Relaxed structures: Fm-3m MgSe(100) on Fm-3m NaH(100)

4 cells of MgSe(100) on 5 of NaH(100), with [01-1] along [01-3]; the film is strained by −2.4% and −2.4% in the plane and +1.6% along its normal. The learned potential PET-MAD placed the film on the substrate, for up to three pairs of terminations. DFT then relaxed up to 6 Å on each side of the interface, with the rest of the substrate held and the rest of the film rigid, and the same atoms of each slab alone.

The interface (40 H, 28 Mg, 40 Na and 28 Se atoms), relaxed in r2SCAN+rVV10:
136
Lattice="3.3651 6.7302 0 -6.7302 3.3651 0 0 0 50.4" pbc="T T F"
H -0.002 0.004 6.944
H -3.367 3.369 6.944
H -0.002 3.369 6.944
H -3.367 6.734 6.944
H -0.002 6.734 6.944
Na -1.68 1.683 6.965
Na -5.045 5.048 6.965
Na -1.68 5.048 6.965
Na 1.685 5.048 6.965
Na -1.68 8.413 6.965
H -1.68 1.69 9.339
Na -6.72 3.372 9.334
Na -3.355 3.372 9.334
Na 0.01 3.372 9.334
H -5.045 5.055 9.339
H -1.68 5.055 9.339
H 1.685 5.055 9.339
Na -3.355 6.737 9.334
Na 0.01 6.737 9.334
H -1.68 8.42 9.339
H 0 0 11.708
Na -1.683 1.683 11.708
H -3.365 3.365 11.708
H 0 3.365 11.708
Na -5.048 5.048 11.708
Na -1.683 5.048 11.708
Na 1.683 5.048 11.708
H -3.365 6.73 11.708
H 0 6.73 11.708
Na -1.683 8.413 11.708
Na 0 0 14.087
H -1.683 1.683 14.087
Na -3.365 3.365 14.087
Na 0 3.365 14.087
H -5.048 5.048 14.087
H -1.683 5.048 14.087
H 1.683 5.048 14.087
Na -3.365 6.73 14.087
Na 0 6.73 14.087
H -1.683 8.413 14.087
H 0 0 16.467
Na -1.683 1.683 16.467
H -3.365 3.365 16.467
H 0 3.365 16.467
Na -5.048 5.048 16.467
Na -1.683 5.048 16.467
Na 1.683 5.048 16.467
H -3.365 6.73 16.467
H 0 6.73 16.467
Na -1.683 8.413 16.467
Na 0 0 18.846
H -1.683 1.683 18.846
Na -3.365 3.365 18.846
Na 0 3.365 18.846
H -5.048 5.048 18.846
H -1.683 5.048 18.846
H 1.683 5.048 18.846
Na -3.365 6.73 18.846
Na 0 6.73 18.846
H -1.683 8.413 18.846
Na -1.678 5.044 21.128
H 0 0.004 21.185
Na -1.701 1.685 21.229
H -3.332 3.409 21.242
H -0.041 3.391 21.244
Na 1.682 5.024 21.223
Na -5.04 5.066 21.228
H -3.316 6.697 21.239
H -0.027 6.684 21.242
Na -1.661 8.41 21.224
H -1.732 1.691 23.518
H 1.689 5 23.494
H -5.028 5.089 23.512
Na 3.355 6.727 23.519
H -1.644 8.411 23.492
Na 0.014 3.27 23.713
Na -3.459 3.363 23.716
Na 0.097 6.72 23.708
Na -3.344 6.825 23.709
H -1.62 5.043 24.449
Mg -1.592 5.037 26.404
Se -0.701 2.501 26.745
Se -4.121 4.153 26.748
Se 0.95 5.917 26.742
Se -2.465 7.571 26.745
Mg -3.26 1.67 27.066
Mg -6.631 3.353 27.069
Mg -4.951 6.72 27.067
Mg -0.746 2.546 29.559
Mg -4.072 4.199 29.558
Se -1.582 5.035 29.594
Mg 0.907 5.872 29.557
Mg -2.418 7.525 29.557
Se -3.265 1.67 29.661
Se -6.631 3.353 29.66
Se -4.947 6.718 29.661
Mg -3.264 1.67 32.391
Se -0.74 2.511 32.391
Mg -6.629 3.352 32.391
Se -4.105 4.194 32.391
Mg -1.582 5.035 32.391
Se 0.942 5.876 32.391
Mg -4.947 6.718 32.391
Se -2.423 7.559 32.391
Se -3.264 1.67 35.161
Mg -0.74 2.511 35.161
Se -6.629 3.352 35.161
Mg -4.105 4.194 35.161
Se -1.582 5.035 35.161
Mg 0.942 5.876 35.161
Se -4.947 6.718 35.161
Mg -2.423 7.559 35.161
Mg -3.264 1.67 37.93
Se -0.74 2.511 37.93
Mg -6.629 3.352 37.93
Se -4.105 4.194 37.93
Mg -1.582 5.035 37.93
Se 0.942 5.876 37.93
Mg -4.947 6.718 37.93
Se -2.423 7.559 37.93
Se -3.265 1.669 40.655
Se -6.63 3.351 40.655
Se -1.582 5.034 40.655
Se -4.947 6.716 40.655
Mg -0.739 2.512 40.776
Mg -4.104 4.195 40.776
Mg 0.943 5.878 40.776
Mg -2.422 7.56 40.776
Mg -3.267 1.673 43.309
Mg -6.632 3.356 43.309
Mg -1.584 5.038 43.309
Mg -4.949 6.721 43.309
Se -0.742 2.512 43.543
Se -4.107 4.194 43.543
Se 0.94 5.877 43.543
Se -2.425 7.56 43.543

The strained slab of Fm-3m MgSe(100) alone (28 Mg and 28 Se atoms), relaxed in r2SCAN+rVV10:
56
Lattice="3.3651 6.7302 0 -6.7302 3.3651 0 0 0 30.24" pbc="T T F"
Se -0.737 2.51 6.708
Se -4.102 4.193 6.708
Se 0.946 5.876 6.708
Se -2.42 7.558 6.708
Mg -3.261 1.669 6.966
Mg -6.626 3.352 6.966
Mg -1.579 5.034 6.966
Mg -4.944 6.717 6.966
Mg -0.737 2.511 9.503
Mg -4.102 4.193 9.503
Mg 0.946 5.876 9.503
Mg -2.419 7.558 9.503
Se -3.261 1.669 9.609
Se -6.626 3.352 9.608
Se -1.578 5.034 9.608
Se -4.943 6.717 9.608
Mg -3.259 1.669 12.35
Se -0.736 2.51 12.35
Mg -6.625 3.351 12.35
Se -4.101 4.192 12.35
Mg -1.577 5.034 12.35
Se 0.947 5.875 12.35
Mg -4.942 6.716 12.35
Se -2.418 7.557 12.35
Se -3.259 1.669 15.12
Mg -0.736 2.51 15.12
Se -6.625 3.351 15.12
Mg -4.101 4.192 15.12
Se -1.577 5.034 15.12
Mg 0.947 5.875 15.12
Se -4.942 6.716 15.12
Mg -2.418 7.557 15.12
Mg -3.259 1.669 17.889
Se -0.736 2.51 17.889
Mg -6.625 3.351 17.889
Se -4.101 4.192 17.889
Mg -1.577 5.034 17.889
Se 0.947 5.875 17.889
Mg -4.942 6.716 17.889
Se -2.418 7.557 17.889
Se -3.26 1.667 20.614
Se -6.625 3.35 20.614
Se -1.577 5.032 20.614
Se -4.943 6.715 20.614
Mg -0.735 2.511 20.735
Mg -4.1 4.194 20.735
Mg 0.948 5.876 20.735
Mg -2.417 7.559 20.735
Mg -3.262 1.672 23.269
Mg -6.627 3.355 23.269
Mg -1.579 5.037 23.269
Mg -4.944 6.72 23.269
Se -0.738 2.511 23.502
Se -4.103 4.193 23.502
Se 0.945 5.876 23.502
Se -2.42 7.558 23.502
